Relaxed structures from a DFT study of vanadium on Mo's site beside a vacancy of S in free-standing monolayer 2H-MoS2

They can include metastable forms and reference structures, such as a clean host or a free molecule. Learned potentials proposed many of the starting structures, and made any amorphous part.

A slab (Mo35S71V, charge +2, net moment 1 μB), relaxed in r2SCAN+rVV10:
107
Lattice="19.0338 0 0 -9.5169 16.4837 0 0 0 19" pbc="T T F"
S 3.218 1.868 7.915
S 15.815 1.867 7.917
S -1.637 4.598 7.933
S 1.636 4.598 7.932
S -7.937 15.498 7.892
S 7.936 15.499 7.894
S 6.362 1.843 7.968
S 9.517 1.838 7.983
S 12.672 1.843 7.971
S 4.781 4.596 7.987
S 7.937 4.587 7.992
S 11.097 4.587 7.993
S 14.253 4.595 7.989
S -3.187 7.334 7.979
S 0 7.312 7.974
S 3.187 7.334 7.978
S 6.352 7.327 7.992
S 9.517 7.324 7.998
S 12.681 7.327 7.993
S -4.759 10.063 7.982
S -1.587 10.065 7.976
S 1.587 10.065 7.976
S 4.759 10.064 7.983
S 7.93 10.058 7.986
S 11.103 10.057 7.986
S -6.332 12.788 7.956
S -3.171 12.814 7.968
S 0 12.817 7.973
S 3.171 12.814 7.969
S 6.332 12.789 7.958
S 9.517 12.783 7.963
S -4.761 15.57 7.952
S -1.585 15.57 7.969
S 1.586 15.57 7.97
S 4.761 15.57 7.955
S -0.001 1.748 8.365
V 9.517 16.269 9.37
Mo 3.139 0.028 9.462
Mo 6.339 0.007 9.515
Mo 9.517 0 9.529
Mo 12.694 0.007 9.517
Mo 15.895 0.028 9.465
Mo 4.776 2.748 9.526
Mo 14.258 2.748 9.529
Mo 1.685 2.808 9.472
Mo 7.934 2.751 9.54
Mo 11.099 2.75 9.541
Mo 17.349 2.808 9.473
Mo -3.181 5.511 9.54
Mo 0 5.451 9.503
Mo 3.181 5.511 9.538
Mo 6.354 5.5 9.549
Mo -1.591 8.232 9.53
Mo 1.591 8.232 9.529
Mo 4.762 8.242 9.544
Mo 14.272 8.242 9.545
Mo -3.172 10.986 9.53
Mo 0 10.983 9.527
Mo 3.172 10.986 9.531
Mo 6.344 10.981 9.536
Mo 9.517 10.978 9.535
Mo 12.69 10.981 9.535
Mo -7.914 13.715 9.498
Mo -4.768 13.733 9.511
Mo -1.589 13.737 9.522
Mo 1.589 13.737 9.523
Mo 4.768 13.733 9.513
Mo 7.914 13.716 9.5
Mo 9.517 5.495 9.553
Mo 12.68 5.5 9.551
Mo 7.931 8.241 9.551
Mo 11.103 8.24 9.552
S -7.996 15.607 10.984
S -4.803 15.588 11.039
S 4.803 15.588 11.041
S 7.996 15.608 10.986
S 3.146 1.833 11.052
S 6.346 1.824 11.084
S 9.516 1.824 11.092
S 12.687 1.824 11.087
S 15.888 1.833 11.055
S -1.581 4.555 11.072
S 1.582 4.555 11.071
S 4.764 4.578 11.089
S 7.933 4.575 11.105
S 11.1 4.575 11.107
S 14.269 4.578 11.091
S -3.172 7.332 11.097
S 0 7.29 11.067
S 3.171 7.331 11.096
S 6.345 7.329 11.107
S 9.517 7.327 11.108
S 12.689 7.33 11.107
S -4.755 10.078 11.093
S -1.583 10.067 11.083
S 1.583 10.067 11.083
S 4.755 10.078 11.093
S 7.93 10.077 11.098
S 11.104 10.077 11.098
S -6.345 12.826 11.074
S -3.18 12.828 11.074
S 0 12.821 11.076
S 3.18 12.828 11.076
S 6.346 12.826 11.076
S 9.518 12.829 11.061
S -1.597 15.568 11.076
S 1.596 15.568 11.077

A slab (Mo35S71V, charge +2, net moment 3 μB), relaxed in r2SCAN+rVV10:
107
Lattice="19.0338 0 0 -9.5169 16.4837 0 0 0 19" pbc="T T F"
S 3.179 1.861 7.918
S 15.853 1.86 7.917
S -1.615 4.583 7.928
S 1.614 4.583 7.929
S -7.943 15.539 7.894
S 7.942 15.539 7.895
S -4.753 15.566 7.948
S 4.752 15.565 7.947
S 6.35 1.845 7.968
S 9.516 1.837 7.978
S 12.682 1.845 7.967
S 4.769 4.587 7.98
S 7.932 4.585 7.988
S 11.101 4.585 7.988
S 14.264 4.586 7.979
S -3.18 7.327 7.977
S -0.001 7.32 7.967
S 3.178 7.326 7.977
S 6.349 7.326 7.988
S 9.516 7.322 7.991
S 12.683 7.326 7.988
S -4.759 10.064 7.978
S -1.59 10.07 7.974
S 1.588 10.07 7.974
S 4.758 10.064 7.978
S 7.927 10.062 7.982
S 11.105 10.062 7.982
S -6.343 12.803 7.961
S -3.169 12.816 7.966
S -0.001 12.816 7.969
S 3.168 12.816 7.966
S 6.342 12.803 7.961
S 9.516 12.793 7.953
S -1.586 15.572 7.967
S 1.584 15.572 7.967
S 0 1.773 8.067
V 9.517 16.374 9.366
Mo 3.148 0.018 9.463
Mo 6.336 0.01 9.514
Mo 9.516 0 9.527
Mo 12.696 0.01 9.514
Mo 15.883 0.017 9.462
Mo 4.749 2.744 9.521
Mo 7.931 2.749 9.536
Mo 11.102 2.749 9.536
Mo 14.283 2.743 9.52
Mo -1.6 2.778 9.458
Mo 1.599 2.777 9.459
Mo -3.172 5.492 9.531
Mo -0.001 5.457 9.497
Mo 3.171 5.492 9.532
Mo 6.344 5.497 9.545
Mo 9.516 5.493 9.548
Mo 12.689 5.497 9.544
Mo -1.586 8.235 9.527
Mo 1.585 8.235 9.527
Mo 4.757 8.238 9.541
Mo 7.933 8.241 9.547
Mo 11.1 8.241 9.546
Mo 14.275 8.238 9.541
Mo -6.342 10.986 9.532
Mo -3.176 10.99 9.53
Mo -0.001 10.985 9.527
Mo 3.174 10.99 9.53
Mo 6.341 10.986 9.532
Mo 9.516 10.987 9.531
Mo -4.766 13.737 9.511
Mo -1.587 13.738 9.522
Mo 1.585 13.738 9.522
Mo 4.764 13.737 9.511
Mo 7.937 13.741 9.495
Mo 11.096 13.741 9.495
S 3.104 1.832 11.038
S 15.929 1.832 11.037
S -8.001 15.645 10.975
S -4.795 15.585 11.045
S 4.793 15.585 11.045
S 7.999 15.645 10.974
S 6.333 1.828 11.08
S 9.516 1.825 11.09
S 12.7 1.828 11.079
S -1.56 4.536 11.058
S 1.559 4.536 11.058
S 4.752 4.57 11.086
S 7.927 4.575 11.101
S 11.105 4.574 11.1
S 14.28 4.569 11.085
S -3.165 7.321 11.09
S -0.001 7.294 11.068
S 3.163 7.321 11.09
S 6.343 7.328 11.102
S 9.516 7.324 11.106
S 12.69 7.328 11.102
S -4.756 10.076 11.092
S -1.587 10.07 11.083
S 1.585 10.07 11.083
S 4.755 10.076 11.092
S 7.928 10.08 11.094
S 11.105 10.08 11.094
S -6.358 12.839 11.067
S -3.178 12.83 11.077
S -0.001 12.821 11.079
S 3.177 12.83 11.077
S 6.356 12.839 11.067
S 9.516 12.835 11.065
S -1.598 15.571 11.076
S 1.596 15.571 11.076

A slab (Mo35S71V, net moment 1 μB), relaxed in r2SCAN+rVV10:
107
Lattice="19.0338 0 0 -9.5169 16.4837 0 0 0 19" pbc="T T F"
S 3.183 1.859 7.913
S 15.852 1.859 7.912
S -1.61 4.568 7.922
S 1.611 4.57 7.922
S -7.96 15.543 7.903
S 7.959 15.543 7.901
S -4.764 15.57 7.946
S 4.762 15.569 7.945
S 0 1.765 8.044
S 6.348 1.84 7.964
S 9.517 1.837 7.976
S 12.685 1.84 7.964
S 4.766 4.586 7.974
S 7.932 4.583 7.984
S 11.1 4.584 7.984
S 14.267 4.586 7.973
S -3.179 7.323 7.97
S 0 7.318 7.96
S 3.178 7.323 7.97
S 6.347 7.326 7.984
S 9.516 7.326 7.989
S 12.686 7.326 7.984
S -4.761 10.068 7.975
S -1.588 10.068 7.968
S 1.587 10.068 7.968
S 4.76 10.068 7.975
S 7.93 10.067 7.979
S 11.103 10.067 7.979
S -6.344 12.809 7.954
S -3.174 12.817 7.964
S -0.001 12.818 7.966
S 3.173 12.817 7.963
S 6.343 12.809 7.954
S 9.516 12.804 7.957
S -1.587 15.57 7.964
S 1.586 15.57 7.963
V 9.516 16.398 9.382
Mo 3.139 0.028 9.464
Mo 6.334 0.004 9.512
Mo 9.517 0 9.523
Mo 12.698 0.004 9.511
Mo 15.893 0.028 9.462
Mo 4.752 2.747 9.516
Mo 7.927 2.747 9.532
Mo 11.106 2.748 9.532
Mo 14.282 2.748 9.515
Mo 1.596 2.756 9.451
Mo 17.438 2.755 9.451
Mo -3.166 5.487 9.523
Mo 0 5.455 9.488
Mo 3.165 5.488 9.523
Mo 6.344 5.495 9.539
Mo 9.517 5.494 9.543
Mo 12.69 5.495 9.538
Mo -4.757 8.238 9.535
Mo -1.587 8.232 9.52
Mo 1.586 8.232 9.52
Mo 4.756 8.239 9.535
Mo 7.929 8.243 9.542
Mo 11.104 8.243 9.542
Mo -6.345 10.992 9.528
Mo -3.173 10.988 9.525
Mo -0.001 10.985 9.521
Mo 3.172 10.988 9.525
Mo 6.344 10.992 9.529
Mo 9.516 10.989 9.529
Mo -7.931 13.739 9.498
Mo -4.769 13.739 9.509
Mo -1.59 13.737 9.519
Mo 1.589 13.737 9.519
Mo 4.768 13.739 9.509
Mo 7.931 13.74 9.497
S 3.11 1.831 11.037
S 15.923 1.83 11.037
S -1.556 4.524 11.049
S 1.556 4.525 11.049
S -8.009 15.643 10.979
S -4.803 15.588 11.044
S 4.802 15.588 11.042
S 8.008 15.644 10.979
S 6.33 1.825 11.077
S 9.517 1.826 11.085
S 12.704 1.825 11.076
S 4.748 4.571 11.082
S 7.927 4.574 11.095
S 11.106 4.574 11.095
S 14.285 4.57 11.081
S -3.163 7.315 11.083
S -0.001 7.289 11.059
S 3.163 7.316 11.084
S 6.34 7.327 11.096
S 9.517 7.328 11.099
S 12.694 7.327 11.096
S -4.756 10.077 11.085
S -1.584 10.066 11.077
S 1.583 10.066 11.077
S 4.756 10.078 11.086
S 7.929 10.083 11.09
S 11.104 10.083 11.09
S -6.355 12.84 11.071
S -3.182 12.829 11.072
S -0.001 12.821 11.073
S 3.181 12.829 11.071
S 6.354 12.841 11.071
S 9.516 12.841 11.063
S -1.598 15.569 11.072
S 1.597 15.569 11.072

A slab (Mo35S71V, net moment 3 μB), relaxed in r2SCAN+rVV10:
107
Lattice="19.0338 0 0 -9.5169 16.4837 0 0 0 19" pbc="T T F"
S 15.841 1.828 7.925
S 3.182 1.859 7.942
S -1.609 4.637 7.91
S -7.9 15.519 7.88
S 7.897 15.535 7.91
S 6.347 1.841 7.991
S 9.513 1.836 8
S 12.678 1.838 7.981
S 1.613 4.569 7.951
S 4.765 4.585 8.001
S 7.93 4.582 8.008
S 11.098 4.582 8.004
S 14.265 4.589 7.983
S -3.181 7.343 7.987
S 0.006 7.336 7.981
S 3.178 7.321 7.996
S 6.346 7.323 8.007
S 9.515 7.323 8.008
S 12.685 7.329 8
S -4.756 10.072 7.994
S -1.585 10.076 7.991
S 1.587 10.072 7.993
S 4.755 10.062 7.997
S 7.928 10.061 7.995
S 11.106 10.063 7.994
S -6.329 12.799 7.97
S -3.166 12.817 7.987
S 0 12.819 7.992
S 3.164 12.81 7.986
S 6.333 12.796 7.969
S 9.522 12.796 7.958
S -4.744 15.566 7.965
S -1.583 15.569 7.99
S 1.578 15.567 7.99
S 4.729 15.552 7.962
S -0.009 1.779 8.059
V 9.586 16.349 9.342
Mo -1.601 2.847 9.423
Mo 3.16 0.019 9.48
Mo 6.341 0.002 9.537
Mo 12.689 0.004 9.534
Mo 4.752 2.747 9.544
Mo 14.285 2.746 9.521
Mo 1.587 2.752 9.483
Mo -3.17 5.503 9.531
Mo 0.002 5.476 9.507
Mo -1.586 8.242 9.542
Mo 1.589 8.238 9.546
Mo -6.341 10.989 9.546
Mo -3.171 10.99 9.548
Mo 0 10.987 9.549
Mo 6.342 10.984 9.546
Mo 9.518 10.988 9.54
Mo -7.925 13.729 9.499
Mo -4.761 13.738 9.529
Mo -1.587 13.738 9.546
Mo 1.586 13.735 9.547
Mo 4.758 13.73 9.529
Mo 7.932 13.735 9.496
Mo 6.337 16.467 9.482
Mo 9.515 0.001 9.551
Mo 7.927 2.748 9.558
Mo 11.105 2.747 9.553
Mo 3.164 5.489 9.551
Mo 6.343 5.494 9.565
Mo 9.516 5.494 9.565
Mo 12.691 5.497 9.553
Mo -4.759 8.245 9.553
Mo 4.756 8.236 9.559
Mo 7.93 8.241 9.562
Mo 11.103 8.241 9.559
Mo 3.172 10.986 9.55
S 15.947 1.835 11.02
S -7.991 15.636 11.003
S 7.999 15.634 10.971
S 3.11 1.823 11.059
S 6.331 1.825 11.103
S 9.518 1.829 11.11
S 12.711 1.831 11.093
S 1.551 4.528 11.072
S -1.557 4.556 11.072
S 4.748 4.571 11.108
S 7.929 4.575 11.12
S 11.11 4.576 11.113
S 14.29 4.57 11.09
S -3.167 7.323 11.1
S 0.001 7.302 11.083
S 3.163 7.317 11.11
S 6.342 7.327 11.119
S 9.518 7.328 11.119
S 12.693 7.326 11.113
S -4.757 10.079 11.107
S -1.585 10.07 11.103
S 1.585 10.069 11.105
S 4.758 10.075 11.109
S 7.932 10.083 11.106
S 11.102 10.083 11.105
S -6.356 12.839 11.084
S -3.18 12.828 11.097
S 0 12.821 11.103
S 3.179 12.823 11.099
S 6.36 12.836 11.081
S 9.522 12.844 11.068
S -4.792 15.584 11.066
S -1.595 15.569 11.101
S 1.593 15.57 11.1
S 4.776 15.571 11.069

A slab (Mo35S71V, charge +1), relaxed in r2SCAN+rVV10:
107
Lattice="19.0338 0 0 -9.5169 16.4837 0 0 0 19" pbc="T T F"
S 3.219 1.866 7.916
S 15.814 1.865 7.913
S -1.636 4.598 7.929
S 1.637 4.598 7.931
S -7.935 15.497 7.891
S 7.935 15.497 7.89
S 4.76 15.568 7.95
S 6.362 1.842 7.968
S 9.516 1.837 7.98
S 12.67 1.842 7.965
S 4.781 4.595 7.988
S 7.937 4.586 7.991
S 11.095 4.586 7.99
S 14.252 4.596 7.985
S -3.187 7.336 7.975
S 0 7.314 7.972
S 3.187 7.335 7.977
S 6.352 7.328 7.992
S 9.516 7.325 7.996
S 12.681 7.328 7.99
S -4.759 10.065 7.979
S -1.587 10.067 7.972
S 1.587 10.067 7.973
S 4.759 10.065 7.981
S 7.929 10.058 7.984
S 11.103 10.058 7.983
S -6.332 12.789 7.953
S -3.171 12.815 7.966
S 0 12.817 7.97
S 3.17 12.814 7.966
S 6.332 12.789 7.953
S 9.517 12.782 7.96
S -4.761 15.569 7.951
S -1.586 15.57 7.967
S 1.584 15.569 7.966
S 0 1.744 8.372
V 9.517 16.261 9.372
Mo 3.14 0.028 9.464
Mo 6.34 0.006 9.516
Mo 9.516 -0.001 9.528
Mo 12.693 0.006 9.514
Mo 15.893 0.029 9.462
Mo 4.777 2.748 9.527
Mo 7.934 2.749 9.54
Mo 11.099 2.749 9.539
Mo 14.256 2.748 9.524
Mo 1.686 2.809 9.473
Mo 17.347 2.81 9.47
Mo -3.181 5.511 9.536
Mo 0 5.451 9.501
Mo 3.18 5.51 9.539
Mo 12.679 5.5 9.548
Mo -1.592 8.234 9.528
Mo 1.591 8.234 9.529
Mo 4.761 8.242 9.545
Mo 14.272 8.242 9.543
Mo -3.172 10.987 9.53
Mo 0 10.984 9.527
Mo 3.172 10.987 9.53
Mo 6.343 10.983 9.535
Mo 9.516 10.976 9.534
Mo 12.69 10.983 9.534
Mo -7.915 13.715 9.498
Mo -4.768 13.732 9.512
Mo -1.59 13.737 9.523
Mo 1.589 13.737 9.522
Mo 4.767 13.732 9.511
Mo 7.915 13.715 9.498
Mo 6.354 5.5 9.55
Mo 9.516 5.495 9.553
Mo 7.931 8.241 9.551
Mo 11.102 8.241 9.55
S -7.995 15.604 10.988
S -4.802 15.587 11.042
S 4.802 15.588 11.04
S 7.993 15.605 10.987
S 3.147 1.832 11.056
S 6.347 1.824 11.088
S 9.517 1.824 11.093
S 12.687 1.824 11.085
S 15.885 1.833 11.054
S -1.583 4.557 11.072
S 1.581 4.557 11.074
S 4.764 4.578 11.092
S 7.933 4.575 11.107
S 11.101 4.574 11.106
S 14.269 4.578 11.089
S -3.173 7.332 11.096
S -0.001 7.29 11.066
S 3.171 7.332 11.098
S 6.345 7.33 11.109
S 9.517 7.327 11.11
S 12.688 7.33 11.107
S -4.755 10.078 11.094
S -1.584 10.068 11.084
S 1.583 10.068 11.085
S 4.755 10.079 11.095
S 7.93 10.078 11.1
S 11.104 10.077 11.099
S -6.346 12.825 11.077
S -3.18 12.828 11.077
S 0 12.822 11.078
S 3.18 12.829 11.077
S 6.345 12.826 11.077
S 9.516 12.827 11.062
S -1.597 15.568 11.078
S 1.597 15.568 11.077

A slab (Mo35S71V, charge +1, net moment 2 μB), relaxed in r2SCAN+rVV10:
107
Lattice="19.0338 0 0 -9.5169 16.4837 0 0 0 19" pbc="T T F"
S 3.183 1.862 7.908
S 15.851 1.861 7.911
S -1.613 4.577 7.923
S 1.613 4.575 7.922
S -7.954 15.54 7.906
S 7.953 15.54 7.908
S -4.757 15.569 7.944
S 4.756 15.569 7.946
S -0.001 1.781 8.049
S 6.35 1.842 7.961
S 9.518 1.838 7.971
S 12.685 1.842 7.963
S 4.768 4.588 7.97
S 7.934 4.584 7.978
S 11.101 4.584 7.979
S 14.266 4.587 7.973
S -3.179 7.325 7.969
S 0 7.32 7.958
S 3.179 7.325 7.967
S 6.348 7.326 7.979
S 9.517 7.325 7.984
S 12.686 7.326 7.98
S -4.758 10.065 7.972
S -1.587 10.068 7.965
S 1.587 10.068 7.965
S 4.758 10.066 7.972
S 7.931 10.065 7.976
S 11.103 10.064 7.976
S -6.336 12.803 7.954
S -3.169 12.815 7.96
S 0 12.818 7.962
S 3.169 12.815 7.96
S 6.337 12.803 7.955
S 9.517 12.803 7.957
S -1.583 15.57 7.959
S 1.584 15.57 7.961
V 9.519 16.413 9.375
Mo 3.143 0.026 9.458
Mo 6.339 0.005 9.507
Mo 9.517 0 9.519
Mo 12.694 0.005 9.509
Mo 15.89 0.023 9.46
Mo 4.752 2.748 9.512
Mo 7.929 2.749 9.527
Mo 11.105 2.749 9.529
Mo 14.283 2.747 9.515
Mo 1.598 2.761 9.451
Mo 17.436 2.763 9.451
Mo -3.169 5.491 9.523
Mo 0.001 5.459 9.486
Mo 3.169 5.492 9.521
Mo 6.346 5.496 9.534
Mo 9.517 5.495 9.538
Mo 12.688 5.496 9.536
Mo -4.757 8.239 9.532
Mo -1.586 8.233 9.518
Mo 1.587 8.232 9.518
Mo 4.757 8.238 9.531
Mo 7.929 8.242 9.537
Mo 11.104 8.241 9.538
Mo -6.344 10.987 9.525
Mo -3.17 10.987 9.521
Mo 0 10.985 9.518
Mo 3.17 10.987 9.521
Mo 6.344 10.986 9.525
Mo 9.517 10.991 9.526
Mo -7.921 13.735 9.494
Mo -4.763 13.739 9.505
Mo -1.588 13.737 9.515
Mo 1.588 13.736 9.515
Mo 4.763 13.737 9.506
Mo 7.921 13.737 9.495
S 3.112 1.832 11.03
S 15.925 1.831 11.032
S -1.556 4.53 11.045
S 1.559 4.529 11.044
S -8.001 15.643 10.966
S -4.796 15.588 11.036
S 4.795 15.587 11.038
S 8.002 15.641 10.967
S 6.333 1.826 11.07
S 9.516 1.827 11.081
S 12.701 1.826 11.072
S 4.752 4.572 11.075
S 7.929 4.574 11.09
S 11.105 4.575 11.091
S 14.282 4.573 11.078
S -3.164 7.319 11.081
S 0.001 7.293 11.058
S 3.164 7.319 11.08
S 6.341 7.326 11.091
S 9.517 7.327 11.094
S 12.693 7.327 11.093
S -4.754 10.076 11.082
S -1.583 10.067 11.074
S 1.583 10.066 11.074
S 4.754 10.075 11.081
S 7.93 10.08 11.085
S 11.104 10.08 11.085
S -6.347 12.836 11.063
S -3.177 12.828 11.068
S 0 12.821 11.07
S 3.176 12.827 11.07
S 6.348 12.835 11.064
S 9.518 12.841 11.057
S -1.595 15.569 11.068
S 1.594 15.569 11.069

A slab (Mo35S71V, charge +1, net moment 4 μB), relaxed in r2SCAN+rVV10:
107
Lattice="19.0338 0 0 -9.5169 16.4837 0 0 0 19" pbc="T T F"
S 3.177 1.851 7.947
S 15.855 1.85 7.946
S -1.617 4.61 7.935
S 1.615 4.609 7.936
S 9.517 12.786 7.941
S -7.872 15.522 7.878
S 7.872 15.523 7.879
S 6.35 1.844 7.991
S 9.516 1.838 8.004
S 12.682 1.844 7.991
S 4.767 4.586 7.998
S 7.932 4.582 8.009
S 11.1 4.582 8.009
S 14.265 4.587 7.997
S -3.182 7.333 7.993
S -0.001 7.339 7.982
S 3.181 7.332 7.994
S 6.347 7.323 8.003
S 9.516 7.318 8.005
S 12.685 7.323 8.003
S -4.754 10.064 7.991
S -1.587 10.075 7.991
S 1.586 10.075 7.991
S 4.753 10.063 7.991
S 7.925 10.055 7.988
S 11.107 10.055 7.988
S -6.327 12.79 7.964
S -3.162 12.814 7.984
S -0.001 12.82 7.992
S 3.161 12.813 7.984
S 6.326 12.79 7.963
S -4.726 15.559 7.964
S -1.579 15.571 7.993
S 1.578 15.572 7.993
S 4.725 15.559 7.963
S -0.001 1.791 8.067
V 9.518 16.315 9.298
Mo 6.344 0.007 9.54
Mo 12.689 0.007 9.539
Mo 4.747 2.746 9.54
Mo 14.286 2.746 9.539
Mo -1.582 2.832 9.47
Mo 1.58 2.829 9.471
Mo -3.171 5.499 9.548
Mo 0 5.479 9.511
Mo 3.17 5.499 9.549
Mo -1.589 8.242 9.545
Mo 1.588 8.242 9.545
Mo -6.342 10.981 9.54
Mo -3.173 10.988 9.548
Mo -0.001 10.989 9.549
Mo 3.172 10.988 9.548
Mo 6.34 10.981 9.54
Mo 9.516 10.985 9.53
Mo -4.758 13.733 9.526
Mo -1.586 13.737 9.548
Mo 1.585 13.737 9.547
Mo 4.757 13.733 9.525
Mo 7.933 13.727 9.482
Mo 11.1 13.728 9.482
Mo -6.34 16.472 9.481
Mo 6.337 16.471 9.481
Mo 9.516 0.003 9.555
Mo 7.928 2.749 9.561
Mo 11.104 2.749 9.561
Mo 6.343 5.496 9.563
Mo 9.516 5.494 9.567
Mo 12.69 5.497 9.563
Mo 4.759 8.241 9.556
Mo 7.932 8.239 9.558
Mo 11.101 8.239 9.558
Mo 14.274 8.241 9.556
S 3.089 1.831 11.038
S 15.945 1.83 11.037
S -7.996 15.631 10.969
S 7.994 15.629 10.97
S 6.327 1.829 11.105
S 9.516 1.83 11.117
S 12.705 1.83 11.104
S -1.555 4.562 11.085
S 1.553 4.561 11.085
S 4.748 4.572 11.105
S 7.927 4.577 11.122
S 11.106 4.577 11.121
S 14.284 4.572 11.104
S -3.168 7.327 11.107
S -0.001 7.31 11.086
S 3.167 7.327 11.107
S 6.344 7.329 11.118
S 9.516 7.329 11.12
S 12.689 7.329 11.118
S -4.76 10.078 11.108
S -1.587 10.072 11.104
S 1.586 10.072 11.104
S 4.759 10.078 11.107
S 7.932 10.082 11.1
S 11.1 10.082 11.101
S -6.364 12.835 11.072
S -3.181 12.825 11.098
S -0.001 12.821 11.105
S 3.179 12.825 11.098
S 6.362 12.834 11.072
S 9.516 12.839 11.058
S -4.779 15.573 11.07
S -1.594 15.569 11.104
S 1.593 15.569 11.104
S 4.777 15.572 11.07

A slab (Mo35S71V, charge +1, net moment 2 μB), relaxed in HSE06:
107
Lattice="18.902 0 0 -9.451 16.3696 0 0 0 19" pbc="T T F"
S 3.163 1.855 7.915
S 15.739 1.855 7.915
S -1.605 4.541 7.927
S 1.605 4.541 7.927
S -7.896 15.435 7.927
S 7.895 15.435 7.928
S 0 1.784 8.034
S 6.307 1.83 7.966
S 9.451 1.827 7.976
S 12.594 1.83 7.966
S 4.736 4.557 7.976
S 7.879 4.554 7.983
S 11.023 4.554 7.984
S 14.165 4.557 7.977
S -3.158 7.273 7.972
S 0 7.266 7.964
S 3.157 7.273 7.972
S 6.305 7.276 7.984
S 9.451 7.277 7.99
S 12.597 7.276 7.984
S -4.725 9.996 7.978
S -1.576 9.997 7.969
S 1.575 9.997 7.969
S 4.725 9.996 7.978
S 7.877 9.997 7.981
S 11.025 9.997 7.981
S -6.283 12.712 7.959
S -3.145 12.727 7.965
S 0 12.729 7.967
S 3.144 12.727 7.965
S 6.282 12.712 7.959
S 9.451 12.725 7.971
S -4.72 15.465 7.95
S -1.572 15.464 7.964
S 1.571 15.464 7.964
S 4.719 15.465 7.951
Mo 1.594 2.741 9.449
Mo 17.308 2.741 9.449
V 9.451 16.333 9.389
Mo 3.126 0.03 9.461
Mo 6.299 0.007 9.506
Mo 9.451 0.002 9.517
Mo 12.602 0.007 9.506
Mo 15.776 0.03 9.461
Mo 4.722 2.731 9.512
Mo 7.874 2.732 9.526
Mo 11.027 2.732 9.526
Mo 14.18 2.731 9.512
Mo 0 5.416 9.485
Mo -3.148 5.453 9.519
Mo 3.147 5.453 9.519
Mo 6.303 5.459 9.532
Mo 9.451 5.458 9.536
Mo 12.599 5.459 9.533
Mo -4.725 8.18 9.529
Mo -1.577 8.174 9.515
Mo 1.576 8.174 9.515
Mo 4.724 8.18 9.529
Mo 7.874 8.187 9.536
Mo 11.027 8.187 9.536
Mo -3.148 10.911 9.519
Mo 0 10.908 9.516
Mo 3.147 10.911 9.519
Mo 6.301 10.91 9.524
Mo 9.451 10.918 9.526
Mo 12.601 10.911 9.524
Mo -7.845 13.635 9.497
Mo -4.726 13.645 9.504
Mo -1.576 13.644 9.513
Mo 1.575 13.644 9.513
Mo 4.725 13.645 9.505
Mo 7.844 13.636 9.498
S 3.097 1.823 11.028
S 15.805 1.824 11.028
S -1.551 4.499 11.036
S 1.551 4.499 11.036
S 0 7.239 11.047
S 9.451 12.758 11.047
S -7.932 15.528 10.962
S -4.755 15.483 11.031
S 4.754 15.483 11.031
S 7.931 15.527 10.962
S 6.292 1.815 11.063
S 9.451 1.817 11.071
S 12.609 1.815 11.064
S 4.721 4.543 11.069
S 7.875 4.545 11.082
S 11.027 4.545 11.082
S 14.181 4.543 11.069
S -3.143 7.268 11.071
S 3.143 7.267 11.071
S 6.297 7.276 11.083
S 9.451 7.277 11.085
S 12.604 7.276 11.083
S -4.72 10.005 11.072
S -1.572 9.996 11.064
S 1.572 9.996 11.064
S 4.72 10.005 11.072
S 7.875 10.011 11.079
S 11.026 10.011 11.079
S -6.29 12.741 11.06
S -3.151 12.739 11.06
S 0 12.733 11.06
S 3.151 12.739 11.06
S 6.289 12.741 11.06
S -1.582 15.463 11.06
S 1.581 15.463 11.06

A slab (Mo35S71V, charge +1, net moment 4 μB), relaxed in HSE06:
107
Lattice="18.902 0 0 -9.451 16.3696 0 0 0 19" pbc="T T F"
S -1.607 4.576 7.941
S 1.607 4.577 7.941
S 9.451 12.701 7.949
S -7.803 15.416 7.889
S 7.802 15.416 7.889
S 3.161 1.834 7.957
S 6.31 1.83 7.998
S 9.451 1.825 8.011
S 12.592 1.83 7.998
S 15.74 1.834 7.956
S 4.736 4.556 8.003
S 7.879 4.551 8.014
S 11.023 4.551 8.014
S 14.166 4.556 8.003
S -3.16 7.282 8
S 0 7.287 7.989
S 3.16 7.282 8
S 6.304 7.273 8.009
S 9.451 7.27 8.01
S 12.598 7.274 8.009
S -4.721 9.995 7.998
S -1.575 10.005 7.999
S 1.575 10.005 7.999
S 4.721 9.995 7.998
S 7.871 9.988 7.995
S 11.031 9.988 7.995
S -6.282 12.703 7.972
S -3.139 12.724 7.994
S 0 12.731 8.001
S 3.139 12.724 7.994
S 6.282 12.703 7.972
S -4.686 15.45 7.972
S 4.686 15.45 7.972
S -1.566 15.462 8.002
S 1.566 15.462 8.002
S 0 1.785 8.062
V 9.451 16.196 9.303
Mo 6.303 0.007 9.541
Mo 12.598 0.007 9.541
Mo 4.72 2.73 9.539
Mo 14.182 2.73 9.539
Mo -1.576 2.812 9.469
Mo 1.575 2.812 9.469
Mo 0 5.439 9.51
Mo -3.15 5.46 9.547
Mo 3.149 5.46 9.547
Mo -1.578 8.184 9.544
Mo 1.577 8.184 9.544
Mo -6.297 10.906 9.54
Mo -3.15 10.911 9.548
Mo 0 10.911 9.549
Mo 3.15 10.911 9.548
Mo 6.297 10.906 9.54
Mo 9.451 10.911 9.53
Mo -4.723 13.638 9.528
Mo -1.575 13.641 9.549
Mo 1.574 13.641 9.549
Mo 4.723 13.638 9.528
Mo 7.879 13.631 9.484
Mo 11.023 13.631 9.484
Mo -6.281 16.356 9.487
Mo 6.281 16.356 9.487
Mo 9.451 0.003 9.555
Mo 7.875 2.73 9.559
Mo 11.027 2.731 9.559
Mo 6.3 5.459 9.56
Mo 9.451 5.458 9.564
Mo 12.602 5.459 9.56
Mo -4.727 8.184 9.554
Mo 4.727 8.185 9.554
Mo 7.877 8.183 9.556
Mo 11.025 8.183 9.556
S 3.08 1.819 11.031
S 15.822 1.819 11.031
S -7.93 15.518 10.968
S 7.929 15.518 10.968
S 6.288 1.819 11.097
S 9.451 1.819 11.108
S 12.614 1.819 11.097
S -1.546 4.532 11.078
S 1.546 4.532 11.078
S 4.719 4.542 11.096
S 7.874 4.548 11.111
S 11.028 4.548 11.111
S 14.183 4.542 11.096
S -3.147 7.276 11.098
S 0 7.257 11.076
S 3.147 7.276 11.098
S 6.301 7.279 11.108
S 9.451 7.279 11.11
S 12.601 7.279 11.108
S -4.727 10.008 11.099
S -1.575 10 11.096
S 1.575 10 11.096
S 4.727 10.008 11.099
S 7.879 10.012 11.091
S 11.023 10.013 11.091
S -6.319 12.744 11.066
S -3.157 12.734 11.091
S 0 12.731 11.098
S 3.157 12.734 11.091
S 6.319 12.744 11.066
S 9.451 12.751 11.052
S -4.736 15.462 11.068
S -1.58 15.461 11.097
S 1.58 15.461 11.097
S 4.736 15.462 11.068
